Relaxed point defects in SiC (Pnnm)

Each is one defect in a periodic cell, named by the atoms that it adds and removes. Nearby atoms may have rearranged, and its site needn't be the most stable one. Unless it was free, the lattice is the bulk crystal's, which may come from another functional.

One Si vacancy (C72Si71), relaxed in r2SCAN:
143
Lattice="-10.1849 0 0 5.0925 0 9.2352 10.1849 16.0147 0" pbc="T T T"
C -9.167 0.939 -0.001
Si -5.99 6.236 -0.001
C -4.097 6.222 -0.001
Si -0.897 6.231 -0.001
C 0.996 6.225 -0.001
C -0.998 9.793 0
Si 0.895 9.788 0
C 4.094 9.794 0
Si 5.987 9.788 0
Si -1.646 11.573 0.001
C 1.537 11.569 0.001
Si 3.446 11.573 0.002
C 6.628 11.568 0.001
C 4.143 14.893 0.008
Si 0.909 15.077 0.002
Si 5.98 15.085 0.001
C 9.184 15.075 0.001
C -1.548 1.79 1.541
Si 1.638 1.782 1.538
Si -5.985 3.574 1.523
C -4.083 3.561 1.534
Si -0.906 3.572 1.538
C 0.997 3.567 1.536
Si -3.445 7.068 1.539
C -1.538 7.069 1.539
Si 1.647 7.069 1.539
C 3.555 7.072 1.539
C -3.558 8.947 1.539
Si -1.649 8.948 1.539
C 1.535 8.949 1.54
Si 3.443 8.95 1.54
Si 0.9 12.448 1.541
C 4.083 12.441 1.548
C -1.009 12.453 1.539
Si 5.994 12.451 1.54
C 1.548 14.229 1.545
C 6.645 14.228 1.54
Si 8.534 14.235 1.538
Si -3.454 1.782 1.555
Si 3.434 14.228 1.569
C -6.706 1.877 1.691
Si -5.981 0.924 3.084
C -4.082 0.933 3.086
Si -0.904 0.935 3.077
C 0.996 0.937 3.078
Si -3.449 4.442 3.08
C -1.541 4.449 3.079
Si 1.644 4.442 3.074
C 3.555 4.455 3.078
C -4.096 6.222 3.077
Si -0.898 6.23 3.078
C 0.996 6.223 3.078
Si 4.196 6.234 3.077
C -0.998 9.793 3.078
Si 0.894 9.786 3.079
C 4.095 9.79 3.081
Si 5.988 9.787 3.079
C 1.535 11.566 3.08
Si 3.444 11.566 3.087
C 6.629 11.567 3.079
Si 8.538 11.572 3.077
C 4.088 15.067 3.091
Si 5.997 15.068 3.077
C 9.171 15.072 3.078
Si 11.078 15.075 3.081
Si -3.444 1.778 4.625
C -1.551 1.785 4.612
Si 1.649 1.778 4.608
C 3.542 1.783 4.623
C -4.084 3.56 4.618
Si -0.903 3.565 4.618
C 1.008 3.56 4.615
Si 4.19 3.564 4.614
C -1.537 7.071 4.615
Si 1.647 7.068 4.617
C 3.555 7.069 4.618
Si 6.739 7.068 4.617
Si -1.65 8.948 4.616
C 1.535 8.947 4.618
Si 3.443 8.947 4.619
C 6.627 8.947 4.618
Si 0.9 12.447 4.619
Si 5.992 12.447 4.618
C 4.082 12.451 4.622
C 9.175 12.452 4.617
C 1.549 14.226 4.618
Si 3.441 14.23 4.626
C 6.642 14.226 4.62
Si 8.534 14.232 4.614
C 1.014 0.934 6.146
Si -5.994 0.936 6.158
C -4.092 0.937 6.158
Si -0.884 0.928 6.15
Si -3.448 4.443 6.158
Si 1.645 4.444 6.152
C 3.553 4.449 6.153
C -1.537 4.459 6.153
Si -0.896 6.236 6.155
C 0.996 6.223 6.156
Si 4.195 6.229 6.155
C 6.088 6.223 6.156
Si 0.896 9.786 6.157
C 4.094 9.792 6.158
Si 5.987 9.786 6.157
C 9.187 9.792 6.156
C 1.537 11.566 6.158
Si 3.446 11.571 6.16
C 6.628 11.566 6.157
Si 8.537 11.568 6.152
C 4.08 15.072 6.161
Si 5.987 15.075 6.157
C 9.181 15.071 6.15
Si 11.09 15.069 6.16
C -1.603 1.886 7.544
Si -3.449 1.783 7.699
Si 1.643 1.783 7.674
C 3.547 1.792 7.691
Si -0.89 3.581 7.706
C 1.012 3.563 7.696
Si 4.188 3.572 7.694
C 6.092 3.567 7.697
Si 1.647 7.068 7.696
C 3.555 7.068 7.695
Si 6.739 7.069 7.695
C 8.648 7.073 7.695
C 1.535 8.947 7.697
Si 3.443 8.947 7.697
C 6.628 8.949 7.696
Si 8.535 8.95 7.696
Si 5.993 12.449 7.697
C 9.175 12.445 7.692
C 4.084 12.453 7.698
Si 11.087 12.451 7.697
Si 3.442 14.235 7.7
C 6.641 14.229 7.694
Si 8.527 14.233 7.674
C 11.737 14.227 7.697
C 1.21 0.884 9.227
Si 4.188 0.94 9.233
Si 1.648 4.444 9.233
Si 6.733 4.444 9.234
C -1.54 4.458 9.233
C 3.552 4.451 9.234
